Relaxed structures from a DFT study of N on O's site in amorphous InGaZnO4

They can include metastable forms and reference structures, such as a clean host or a free molecule. Learned potentials proposed many of the starting structures, and made any amorphous part.

A periodic cell (24 Ga, 24 In, 1 N, 95 O and 24 Zn atoms, charge +1), relaxed in r2SCAN:
168
Lattice="12.855 0 0 0 12.855 0 0 0 12.855" pbc="T T T"
O 6.494 10.091 0.104
O 5.337 7.586 0.302
O 0.897 7.691 0.387
In 2.905 8.046 0.407
O 11.322 8.668 0.378
O 8.237 7.409 0.487
O 3.083 10.085 0.52
O 0.239 11.011 0.933
Zn 4.804 10.841 1.016
In 7.986 11.511 1.04
O 1.039 4.265 1.124
Ga 5.881 0.724 1.181
Zn 7.994 3.38 1.233
Zn 11.261 10.468 1.187
Zn 0.698 0.443 1.432
Zn 2.664 2.747 1.403
In 5.034 5.773 1.399
O 11.134 6.067 1.448
Ga 6.647 8.54 1.399
In 11.717 4.157 1.489
Ga 10.314 1.024 1.551
Zn 12.329 7.507 1.709
O 9.919 2.874 1.771
O 4.354 1.636 1.852
Zn 9.378 6.644 1.917
O 6.604 4.557 1.958
O 3.226 6.871 2.085
O 8.089 9.625 2.054
O 2.247 12.243 2.098
O 6.978 1.928 2.195
Ga 2.114 5.351 2.237
O 6.144 12 2.151
O 3.647 4.28 2.267
O 11.862 0.528 2.387
O 9.098 12.799 2.467
O 5.319 9.455 2.584
In 1.311 10.523 2.733
O 1.583 1.889 2.847
O 6.181 7.033 2.874
In 5.402 3.113 3.048
O 0.298 8.573 3.084
O 10.625 10.483 3.059
O 8.855 5.222 3.307
In 3.213 0.642 3.395
O 9.945 7.762 3.455
Ga 9.174 9.409 3.505
O 11.843 3.789 3.582
Zn 4.464 7.998 3.587
Zn 7.933 0.975 3.668
Ga 7.075 5.623 3.731
O 1.152 5.997 3.665
O 2.706 9.423 3.773
Zn 9.993 3.035 3.905
In 6.128 10.88 3.94
Zn 10.951 12.303 3.88
Ga 1.695 7.817 4.242
In 0.104 1.861 4.335
Zn 11.865 9.386 4.279
O 12.849 11.188 4.344
O 4.267 12.046 4.5
O 4.355 2.046 4.611
O 5.993 4.438 4.646
O 10.962 1.374 4.717
O 8.354 2.539 4.744
Ga 0.055 4.895 4.662
O 7.96 9.9 4.82
In 9.805 6.237 4.89
O 7.011 12.63 4.976
N 3.413 7.355 5.186
Zn 3.6 10.351 5.269
O 1.002 3.523 5.4
O 7.755 6.723 5.43
O 11.75 5.937 5.599
O 0.952 0.619 5.85
In 5.248 0.558 5.818
O 0.72 8.374 5.758
O 10.737 8.966 5.805
Zn 4.768 3.585 5.856
O 10.089 11.922 5.903
O 5.522 10.065 5.961
Ga 0.633 11.7 5.977
Zn 8.218 11.587 6.051
O 3.42 8.507 6.269
In 7.104 8.603 6.32
Zn 10.514 0.972 6.551
O 9.427 4.894 6.59
Zn 12.036 7.687 6.601
O 2.206 10.912 6.594
In 7.875 2.971 6.684
Ga 10.732 10.473 6.846
O 3.526 4.519 6.876
O 5.798 2.273 6.984
Ga 1.851 3.746 7.042
Ga 1.788 9.122 7.035
In 4.059 6.492 7.056
Ga 7.906 5.895 7.215
O 12.408 11.015 7.339
O 6.023 7.031 7.423
O 8.774 1.236 7.481
Zn 11.331 5.157 7.563
O 7.563 10.491 7.608
O 4.504 12.706 7.641
O 11.824 1.859 7.656
Zn 0.781 1.115 7.833
O 0.598 4.84 7.803
O 2.425 2.204 7.88
In 5.495 10.863 8.044
O 8.412 7.487 8.091
O 7.338 4.391 8.17
O 11.545 6.992 8.245
Zn 2.754 11.915 8.418
O 10.08 10.112 8.52
In 4.383 1.952 8.597
O 2.853 6.941 8.668
O 1.124 9.029 8.7
O 3.739 10.334 8.941
O 1.09 12.482 9.15
In 10.129 8.054 9.249
Ga 8.708 1.137 9.297
Ga 11.549 2.661 9.258
Zn 6.828 7.412 9.26
Ga 8.439 10.683 9.308
O 11.206 4.461 9.407
In 1.188 5.963 9.415
In 12.683 10.552 9.489
O 7.088 1.759 9.928
O 4.796 3.567 9.905
In 2.939 8.716 9.876
O 6.549 11.219 9.916
O 0.226 2.136 10.146
O 10.023 2.082 10.094
O 9.026 12.307 10.083
In 6.854 3.889 10.206
O 5.417 8.303 10.221
O 4.31 0.697 10.26
O 8.363 9.175 10.478
O 11.429 9.099 10.608
O 6.715 5.996 10.678
O 1.954 4.518 10.763
Ga 0.431 0.454 10.948
Ga 11.241 5.492 10.947
O 12.733 6.578 10.91
O 11.919 12.053 10.853
In 6.215 0.112 11.02
O 9.815 6.676 11.037
O 1.176 9.648 11.208
Zn 6.396 9.647 11.151
Ga 3.63 3.984 11.255
Ga 5.074 6.831 11.42
O 3.23 7.332 11.364
Ga 10.241 12.328 11.53
O 1.959 12.44 11.716
Ga 12.706 8.297 11.804
Ga 3.396 0.702 11.862
Zn 9.84 2.784 11.889
In 0.718 3.3 11.903
Zn 8.214 5.945 12.002
O 8.213 3.935 12.089
O 11.481 4.027 12.158
In 9.567 8.753 12.176
O 2.982 2.489 12.274
O 4.631 5.136 12.257
O 10.158 0.965 12.589
Ga 1.612 10.843 12.554
O 0.313 1.413 12.67
O 9.73 10.958 12.73
O 4.734 12.652 12.73
O 7.293 0.366 12.764

A periodic cell (24 Ga, 24 In, 1 N, 95 O and 24 Zn atoms, charge +1), relaxed in HSE06:
168
Lattice="12.855 0 0 0 12.855 0 0 0 12.855" pbc="T T T"
O 6.495 10.084 0.105
O 5.352 7.574 0.309
O 0.885 7.681 0.355
In 2.878 8.04 0.388
O 11.317 8.674 0.352
O 8.254 7.416 0.473
O 3.096 10.066 0.5
O 0.259 10.956 0.94
Zn 4.808 10.832 1.006
In 7.972 11.498 1.042
O 1.032 4.253 1.137
Ga 5.879 0.714 1.183
Zn 7.99 3.392 1.245
Zn 11.259 10.483 1.179
Zn 2.647 2.744 1.415
In 5.019 5.774 1.394
Ga 6.638 8.546 1.399
Zn 0.676 0.442 1.456
Ga 10.273 0.997 1.517
In 11.712 4.157 1.495
O 11.148 6.061 1.517
Zn 12.335 7.522 1.686
O 9.935 2.857 1.773
O 4.345 1.628 1.851
Zn 9.385 6.67 1.921
O 6.568 4.549 1.952
O 3.211 6.862 2.049
O 8.084 9.617 2.053
O 2.229 12.232 2.108
O 6.955 1.934 2.194
Ga 2.108 5.349 2.236
O 6.131 11.994 2.155
O 11.799 0.414 2.297
O 3.636 4.278 2.272
O 9.05 12.8 2.442
O 5.326 9.455 2.596
In 1.301 10.52 2.746
O 1.578 1.857 2.878
O 6.145 7.018 2.881
In 5.381 3.109 3.035
O 0.296 8.572 3.089
O 10.612 10.476 3.058
O 8.814 5.248 3.279
In 3.229 0.621 3.371
O 9.923 7.765 3.487
Ga 9.16 9.41 3.512
O 11.877 3.768 3.581
Zn 4.444 7.996 3.576
Zn 7.909 0.971 3.663
Ga 7.047 5.615 3.717
O 1.161 5.997 3.668
O 2.693 9.421 3.77
Zn 10.067 2.94 3.907
In 6.112 10.882 3.945
Zn 11.005 12.29 3.869
Ga 1.683 7.82 4.251
Zn 11.851 9.391 4.263
In 0.188 1.885 4.427
O 0.003 11.193 4.363
O 4.259 12.048 4.502
O 4.355 2.031 4.6
O 6.016 4.396 4.639
O 11.067 1.335 4.715
Ga 0.048 4.91 4.652
O 8.427 2.495 4.764
O 7.937 9.894 4.819
In 9.774 6.201 4.867
O 6.989 12.628 4.98
N 3.397 7.38 5.202
Zn 3.589 10.354 5.271
O 1.007 3.567 5.434
O 7.745 6.723 5.444
O 11.72 5.926 5.58
In 5.235 0.556 5.816
Zn 4.773 3.571 5.849
O 0.71 8.352 5.769
O 10.736 9.012 5.798
O 0.994 0.606 5.898
O 10.074 11.936 5.923
O 5.515 10.066 5.96
Zn 8.208 11.571 6.035
Ga 0.632 11.698 6.001
O 3.398 8.508 6.246
In 7.084 8.6 6.316
Zn 10.524 0.974 6.552
O 9.413 4.882 6.572
Zn 11.985 7.693 6.567
O 2.198 10.897 6.601
In 7.879 2.978 6.67
O 3.542 4.534 6.858
Ga 10.732 10.495 6.858
O 5.796 2.263 6.984
In 4.05 6.5 7.039
Ga 1.775 9.109 7.03
Ga 1.869 3.781 7.068
Ga 7.929 5.898 7.211
O 5.99 7.062 7.407
O 12.404 11.027 7.364
O 8.794 1.284 7.492
Zn 11.344 5.179 7.569
O 7.542 10.49 7.608
O 4.508 12.708 7.636
O 11.843 1.869 7.656
O 0.634 4.88 7.834
Zn 0.801 1.126 7.873
O 2.438 2.239 7.905
In 5.501 10.878 8.04
O 8.384 7.479 8.106
O 7.333 4.396 8.152
O 11.473 7.016 8.21
Zn 2.758 11.888 8.417
O 10.047 10.108 8.504
In 4.388 1.949 8.6
O 2.876 6.951 8.669
O 1.161 9.056 8.708
O 3.777 10.34 8.963
Zn 6.779 7.375 9.238
In 10.106 8.076 9.247
O 1.107 12.478 9.167
Ga 8.717 1.154 9.299
Ga 11.556 2.662 9.255
Ga 8.433 10.696 9.301
O 11.219 4.46 9.398
In 1.254 5.956 9.454
In 12.711 10.559 9.503
O 7.105 1.769 9.947
O 4.802 3.552 9.918
In 2.963 8.723 9.867
O 6.557 11.24 9.917
O 10.028 2.104 10.084
O 9.04 12.319 10.06
O 0.218 2.13 10.163
In 6.854 3.889 10.19
O 5.429 8.298 10.243
O 4.328 0.71 10.266
O 8.382 9.203 10.49
O 11.444 9.112 10.575
O 6.705 5.976 10.676
O 1.965 4.505 10.795
Ga 11.258 5.507 10.919
O 12.744 6.594 10.87
O 11.922 12.058 10.859
In 6.22 0.122 11.021
Ga 0.43 0.454 10.973
O 9.832 6.685 11.026
Zn 6.419 9.655 11.142
O 1.183 9.656 11.208
Ga 3.644 3.966 11.273
Ga 5.078 6.835 11.433
O 3.237 7.35 11.357
Ga 10.235 12.327 11.518
O 1.959 12.445 11.734
Ga 12.703 8.311 11.778
Ga 3.401 0.698 11.86
Zn 9.846 2.804 11.877
In 0.711 3.3 11.909
Zn 8.224 5.952 11.978
O 8.216 3.943 12.092
O 11.496 4.057 12.158
In 9.563 8.76 12.176
O 2.995 2.48 12.284
O 4.616 5.146 12.26
O 10.134 0.972 12.558
Ga 1.625 10.84 12.561
O 0.334 1.425 12.681
O 9.722 10.967 12.727
O 4.736 12.657 12.727
O 7.279 0.344 12.767

A periodic cell (24 Ga, 24 In, 96 O and 24 Zn atoms), relaxed in r2SCAN:
168
Lattice="12.855 0 0 0 12.855 0 0 0 12.855" pbc="T T T"
O 6.538 10.1 0.028
O 5.376 7.552 0.217
In 2.871 8.055 0.324
O 0.855 7.751 0.367
O 11.269 8.686 0.358
O 8.245 7.491 0.477
O 3.013 10.091 0.521
Zn 4.771 10.829 0.946
O 0.216 11.043 1.049
In 7.946 11.536 0.977
Ga 5.876 0.758 1.159
O 0.997 4.243 1.157
Zn 11.232 10.492 1.153
Zn 7.99 3.412 1.251
Ga 6.633 8.544 1.321
In 5.004 5.803 1.406
Zn 0.685 0.416 1.523
Ga 10.29 1.017 1.508
Zn 2.627 2.755 1.478
In 11.669 4.176 1.522
O 11.166 6.107 1.491
Zn 12.364 7.55 1.734
O 4.335 1.633 1.843
O 9.911 2.866 1.774
Zn 9.398 6.706 1.888
O 3.175 6.826 1.931
O 6.574 4.568 1.953
O 6.121 12.025 2.084
O 6.97 1.94 2.184
Ga 2.11 5.346 2.231
O 7.921 9.746 2.211
O 2.263 12.211 2.166
O 3.639 4.267 2.306
O 5.247 9.444 2.34
O 11.811 0.52 2.374
O 9.06 12.792 2.387
O 6.23 7.056 2.834
In 1.357 10.47 2.803
O 1.588 1.842 2.905
O 10.621 10.5 3.038
In 5.398 3.119 3.061
O 8.878 5.268 3.239
O 0.363 8.53 3.184
In 3.265 0.615 3.431
O 9.987 7.815 3.446
Ga 9.171 9.438 3.508
Zn 7.924 0.928 3.636
O 11.841 3.783 3.612
Ga 7.096 5.632 3.706
O 1.154 5.987 3.656
Zn 4.67 8.112 3.683
O 2.768 9.341 3.816
In 6.241 10.778 3.759
Zn 10.041 2.959 3.929
Zn 11.008 12.298 3.896
Zn 11.838 9.367 4.207
Ga 1.875 7.72 4.284
In 0.147 1.876 4.421
O 12.84 11.184 4.381
O 4.369 12.021 4.49
O 4.393 2.026 4.624
O 8.39 2.474 4.714
O 6.098 4.387 4.663
Ga 0.065 4.905 4.67
O 11.015 1.34 4.758
In 9.845 6.243 4.852
O 3.567 7.031 4.857
O 8.102 9.857 4.939
O 7.051 12.534 4.917
O 5.425 9.427 5.18
Zn 3.668 10.36 5.222
O 1.012 3.549 5.433
O 7.79 6.69 5.367
O 11.785 5.988 5.591
In 5.341 0.521 5.821
O 0.964 0.618 5.91
Zn 4.757 3.655 5.856
O 11.002 8.925 5.858
O 10.067 11.897 5.91
O 1.223 8.053 6.021
Ga 0.652 11.696 6.02
Zn 8.185 11.507 6.098
In 7.02 8.531 6.247
O 2.246 10.899 6.422
O 9.445 4.87 6.531
Zn 10.516 0.919 6.587
In 7.87 2.953 6.632
Zn 12.318 7.676 6.627
O 3.504 4.679 6.766
Ga 10.771 10.461 6.822
O 5.792 2.313 6.945
In 3.953 6.744 6.88
Ga 1.896 3.833 7.061
Ga 7.883 5.841 7.145
Ga 2.023 9.25 7.168
O 6.017 6.906 7.322
O 8.736 1.202 7.447
O 12.402 11.061 7.417
O 3.892 9.029 7.51
O 7.165 10.382 7.526
Zn 11.318 5.192 7.553
O 11.82 1.812 7.699
O 4.709 12.694 7.671
O 0.549 4.799 7.845
Zn 0.837 1.141 7.859
O 2.452 2.278 7.904
O 8.397 7.398 8.057
O 7.393 4.339 8.166
O 11.604 7.02 8.237
In 5.127 10.73 8.234
O 9.815 10.055 8.325
In 4.414 1.89 8.558
O 2.824 6.816 8.635
O 1.231 9.144 8.784
In 10.088 8.05 9.142
Ga 11.47 2.679 9.25
Zn 6.784 7.322 9.164
Ga 8.256 10.642 9.204
Ga 8.62 1.103 9.261
O 1.005 12.594 9.279
O 11.119 4.481 9.399
In 1.134 5.979 9.428
In 12.717 10.585 9.549
In 3.153 8.628 9.712
Zn 2.759 12.089 9.672
O 6.972 1.698 9.879
O 4.772 3.483 9.927
O 3.816 10.587 9.871
O 6.508 11.205 9.902
O 9.901 2.112 10.049
O 8.974 12.263 9.998
O 5.409 8.238 10.139
O 0.089 2.196 10.247
In 6.833 3.855 10.184
O 4.1 0.675 10.284
O 8.289 9.15 10.4
O 11.317 9.116 10.534
O 6.693 5.957 10.643
O 1.91 4.528 10.788
Ga 11.187 5.506 10.941
O 12.677 6.596 10.927
O 11.842 12.063 10.901
In 6.105 0.065 10.992
Ga 0.295 0.513 11.037
O 9.767 6.692 11.018
Zn 6.342 9.597 11.104
Ga 3.593 3.988 11.238
O 3.222 7.308 11.308
O 0.957 9.747 11.283
Ga 5.058 6.769 11.387
Ga 10.134 12.326 11.478
O 1.924 12.454 11.742
Ga 12.627 8.328 11.795
Zn 9.796 2.801 11.861
Ga 3.326 0.775 12.013
In 0.67 3.343 11.959
Zn 8.172 5.977 11.985
O 8.179 3.953 12.089
In 9.554 8.781 12.058
O 11.42 4.058 12.179
O 2.936 2.541 12.335
O 4.62 5.1 12.252
O 10.118 0.974 12.54
Ga 1.528 10.85 12.613
O 7.239 0.397 12.695
O 0.321 1.424 12.749
O 9.68 10.956 12.702
O 4.697 12.667 12.721

A periodic cell (24 Ga, 24 In, 1 N, 95 O and 24 Zn atoms, net moment 1 μB), relaxed in r2SCAN:
168
Lattice="12.855 0 0 0 12.855 0 0 0 12.855" pbc="T T T"
O 6.542 10.104 0.025
O 5.395 7.553 0.202
In 2.878 8.069 0.316
O 11.275 8.688 0.349
O 0.863 7.755 0.367
O 8.261 7.49 0.467
O 3.019 10.103 0.519
Zn 4.781 10.826 0.942
O 0.213 11.053 1.037
In 7.954 11.541 0.97
O 0.996 4.242 1.134
Zn 11.233 10.489 1.148
Ga 5.877 0.757 1.151
Zn 7.988 3.397 1.226
Ga 6.654 8.538 1.309
In 5.019 5.799 1.377
Zn 0.688 0.432 1.512
Ga 10.299 1.022 1.509
Zn 2.631 2.758 1.463
In 11.67 4.174 1.509
O 11.164 6.104 1.46
Zn 12.359 7.546 1.722
O 4.336 1.636 1.831
O 9.908 2.868 1.762
O 6.586 4.565 1.933
Zn 9.401 6.697 1.886
O 3.189 6.814 1.894
O 6.122 12.021 2.073
O 6.971 1.936 2.177
Ga 2.107 5.35 2.195
O 7.933 9.751 2.198
O 2.259 12.227 2.157
O 3.64 4.271 2.29
O 5.26 9.435 2.337
O 11.822 0.538 2.384
O 9.07 12.795 2.389
O 6.289 7.061 2.79
In 1.343 10.493 2.796
O 1.588 1.857 2.895
In 5.399 3.125 3.045
O 10.625 10.5 3.033
O 8.897 5.255 3.248
O 0.351 8.537 3.167
In 3.261 0.629 3.425
O 9.986 7.811 3.436
Ga 9.175 9.436 3.5
Zn 7.931 0.938 3.634
O 11.832 3.787 3.598
O 1.149 5.983 3.626
Ga 7.111 5.629 3.691
Zn 4.726 8.088 3.656
O 2.751 9.377 3.813
In 6.248 10.782 3.752
Zn 10.016 2.992 3.917
Zn 10.992 12.303 3.893
Zn 11.84 9.374 4.215
Ga 1.836 7.747 4.261
In 0.124 1.876 4.396
O 12.834 11.187 4.38
O 4.376 12.037 4.474
O 4.403 2.03 4.614
O 6.056 4.425 4.627
O 10.986 1.356 4.748
O 8.362 2.501 4.706
Ga 0.065 4.905 4.651
In 9.847 6.256 4.86
N 3.593 7.115 4.878
O 8.1 9.853 4.927
O 7.063 12.535 4.908
O 5.425 9.45 5.183
Zn 3.666 10.383 5.203
O 1.008 3.545 5.412
O 7.788 6.688 5.367
O 11.795 5.995 5.579
In 5.353 0.524 5.809
Zn 4.769 3.645 5.847
O 0.946 0.623 5.891
O 10.978 8.921 5.852
O 10.07 11.896 5.904
O 1.175 8.142 5.987
Ga 0.659 11.698 6.013
Zn 8.187 11.499 6.093
In 7.013 8.53 6.239
O 2.263 10.927 6.431
O 9.459 4.878 6.534
Zn 10.522 0.918 6.581
In 7.887 2.949 6.643
Zn 12.311 7.684 6.622
O 3.507 4.663 6.753
Ga 10.773 10.461 6.819
O 5.805 2.314 6.936
In 3.992 6.723 6.934
Ga 1.896 3.819 7.041
Ga 7.89 5.847 7.156
Ga 2.032 9.267 7.159
O 8.743 1.195 7.446
O 6.058 6.911 7.363
O 12.408 11.057 7.407
Zn 11.328 5.187 7.541
O 3.896 9.036 7.526
O 7.176 10.375 7.523
O 11.823 1.812 7.691
O 4.728 12.696 7.662
Zn 0.838 1.137 7.846
O 0.551 4.787 7.825
O 2.456 2.267 7.885
O 8.446 7.392 8.057
O 7.408 4.336 8.166
O 11.655 7.009 8.246
In 5.132 10.732 8.23
O 9.832 10.055 8.331
In 4.419 1.89 8.544
O 2.822 6.811 8.649
O 1.241 9.152 8.778
In 10.126 8.045 9.136
Ga 11.477 2.68 9.242
Zn 6.857 7.364 9.197
Ga 8.264 10.636 9.2
Ga 8.627 1.099 9.26
O 1.01 12.592 9.269
O 11.133 4.483 9.395
In 1.109 5.984 9.403
In 12.727 10.589 9.541
In 3.154 8.636 9.711
Zn 2.764 12.089 9.667
O 6.981 1.7 9.876
O 4.776 3.488 9.907
O 3.828 10.594 9.879
O 6.517 11.209 9.895
O 9.912 2.107 10.044
O 8.981 12.259 9.996
O 5.422 8.245 10.127
O 0.1 2.195 10.233
In 6.835 3.86 10.18
O 4.105 0.68 10.272
O 8.283 9.139 10.392
O 11.33 9.119 10.53
O 6.711 5.964 10.639
O 1.908 4.536 10.766
Ga 11.192 5.503 10.943
O 12.681 6.595 10.932
O 11.85 12.064 10.895
In 6.11 0.069 10.984
Ga 0.3 0.515 11.028
O 9.775 6.693 11.01
Zn 6.33 9.611 11.101
Ga 3.591 3.998 11.212
O 3.236 7.321 11.306
O 0.968 9.75 11.28
Ga 5.07 6.778 11.37
Ga 10.142 12.324 11.474
O 1.929 12.463 11.735
Ga 12.637 8.331 11.794
Zn 9.803 2.794 11.855
In 0.676 3.347 11.943
Ga 3.333 0.783 12.001
Zn 8.183 5.974 11.982
In 9.559 8.778 12.048
O 8.186 3.949 12.077
O 11.423 4.05 12.17
O 4.632 5.101 12.224
O 2.939 2.55 12.318
O 10.126 0.968 12.541
Ga 1.534 10.86 12.608
O 7.245 0.4 12.69
O 0.318 1.431 12.738
O 9.684 10.953 12.694
O 4.702 12.674 12.709

A periodic cell (24 Ga, 24 In, 1 N, 95 O and 24 Zn atoms, net moment 1 μB), relaxed in HSE06:
168
Lattice="12.855 0 0 0 12.855 0 0 0 12.855" pbc="T T T"
O 6.543 10.097 0.02
O 5.42 7.534 0.204
O 0.849 7.728 0.338
In 2.847 8.054 0.296
O 11.274 8.694 0.334
O 8.277 7.494 0.453
O 3.031 10.076 0.491
Zn 4.788 10.806 0.924
In 7.942 11.528 0.967
O 0.99 4.231 1.146
Zn 11.229 10.501 1.147
O 0.228 11.012 1.053
Ga 5.876 0.745 1.155
Zn 7.977 3.402 1.225
Ga 6.657 8.537 1.301
In 5.015 5.797 1.37
Zn 0.666 0.426 1.532
Ga 10.261 1.007 1.486
Zn 2.617 2.752 1.478
In 11.664 4.18 1.514
O 11.171 6.102 1.513
Zn 12.364 7.557 1.707
O 4.329 1.625 1.832
O 9.919 2.862 1.762
O 6.56 4.558 1.932
Zn 9.405 6.721 1.892
O 3.185 6.797 1.855
O 6.116 12.012 2.076
O 6.949 1.942 2.175
Ga 2.106 5.347 2.196
O 7.94 9.739 2.18
O 2.244 12.214 2.165
O 11.771 0.461 2.317
O 3.632 4.266 2.293
O 5.274 9.436 2.336
O 9.025 12.802 2.365
O 6.267 7.047 2.79
In 1.328 10.495 2.818
O 1.583 1.828 2.923
In 5.382 3.122 3.035
O 10.61 10.5 3.035
O 8.87 5.282 3.237
O 0.344 8.538 3.175
In 3.274 0.61 3.405
O 9.972 7.821 3.463
Ga 9.159 9.442 3.5
Zn 7.907 0.936 3.63
O 11.856 3.777 3.594
O 1.158 5.985 3.626
Zn 4.721 8.09 3.646
Ga 7.093 5.625 3.685
O 2.735 9.372 3.804
In 6.229 10.785 3.751
Zn 10.067 2.927 3.918
Zn 11.039 12.298 3.886
Zn 11.819 9.374 4.202
Ga 1.82 7.754 4.275
O 12.835 11.195 4.393
In 0.187 1.897 4.47
O 4.364 12.037 4.476
O 4.404 2.016 4.601
O 6.068 4.397 4.617
Ga 0.056 4.92 4.64
O 11.066 1.332 4.746
O 8.412 2.468 4.725
In 9.827 6.242 4.848
N 3.577 7.121 4.883
O 8.071 9.857 4.914
O 7.035 12.536 4.913
O 5.42 9.447 5.169
Zn 3.658 10.374 5.193
O 1.008 3.584 5.437
O 7.78 6.696 5.372
O 11.776 5.995 5.561
In 5.335 0.522 5.807
Zn 4.77 3.636 5.839
O 0.971 0.611 5.928
O 10.987 8.961 5.855
O 10.057 11.907 5.926
O 1.173 8.133 6.006
Ga 0.657 11.692 6.032
Zn 8.177 11.493 6.078
In 6.994 8.533 6.231
O 2.251 10.903 6.416
O 9.448 4.883 6.521
Zn 10.529 0.927 6.581
In 7.878 2.95 6.632
Zn 12.287 7.691 6.61
O 3.52 4.668 6.752
Ga 10.774 10.481 6.832
O 5.796 2.303 6.937
In 3.987 6.72 6.924
Ga 1.906 3.849 7.061
Ga 7.903 5.853 7.146
Ga 2.037 9.259 7.172
O 6.036 6.922 7.338
O 12.404 11.072 7.43
O 8.76 1.238 7.457
O 3.904 9.056 7.527
O 7.157 10.37 7.523
Zn 11.326 5.211 7.55
O 11.837 1.823 7.694
O 4.723 12.7 7.654
Zn 0.85 1.139 7.875
O 2.46 2.292 7.898
O 0.581 4.826 7.854
O 7.396 4.339 8.143
O 8.414 7.388 8.073
O 11.577 7.036 8.214
In 5.138 10.749 8.231
O 9.806 10.057 8.316
In 4.409 1.888 8.543
O 2.837 6.831 8.64
O 1.276 9.189 8.801
In 10.091 8.065 9.135
Ga 11.488 2.68 9.244
Zn 6.803 7.319 9.168
Ga 8.264 10.651 9.199
Ga 8.64 1.115 9.263
O 1.023 12.592 9.294
O 11.143 4.48 9.387
In 1.182 5.963 9.446
In 12.736 10.594 9.557
In 3.19 8.641 9.699
Zn 2.775 12.08 9.698
O 7.001 1.708 9.894
O 4.783 3.467 9.919
O 3.853 10.59 9.875
O 6.527 11.232 9.893
O 9.922 2.123 10.039
O 8.994 12.272 9.982
O 5.431 8.236 10.142
In 6.835 3.857 10.159
O 4.118 0.683 10.276
O 0.095 2.193 10.252
O 8.305 9.171 10.406
O 11.327 9.123 10.513
O 6.699 5.941 10.631
O 1.925 4.515 10.799
Ga 11.211 5.517 10.914
O 12.695 6.609 10.887
O 11.85 12.071 10.897
In 6.117 0.082 10.985
Ga 0.308 0.511 11.038
O 9.792 6.698 11.003
Zn 6.357 9.617 11.086
Ga 3.61 3.973 11.235
O 3.246 7.332 11.295
O 0.946 9.765 11.296
Ga 5.074 6.776 11.381
Ga 10.141 12.327 11.469
O 1.941 12.454 11.747
Zn 9.812 2.814 11.845
Ga 12.629 8.337 11.774
Ga 3.339 0.778 12.005
In 0.672 3.341 11.954
Zn 8.192 5.979 11.957
In 9.566 8.784 12.047
O 8.188 3.953 12.075
O 11.442 4.077 12.17
O 4.625 5.105 12.227
O 2.957 2.538 12.332
O 10.111 0.978 12.521
Ga 1.542 10.854 12.623
O 7.234 0.382 12.694
O 0.355 1.429 12.741
O 9.681 10.963 12.693
O 4.709 12.676 12.706
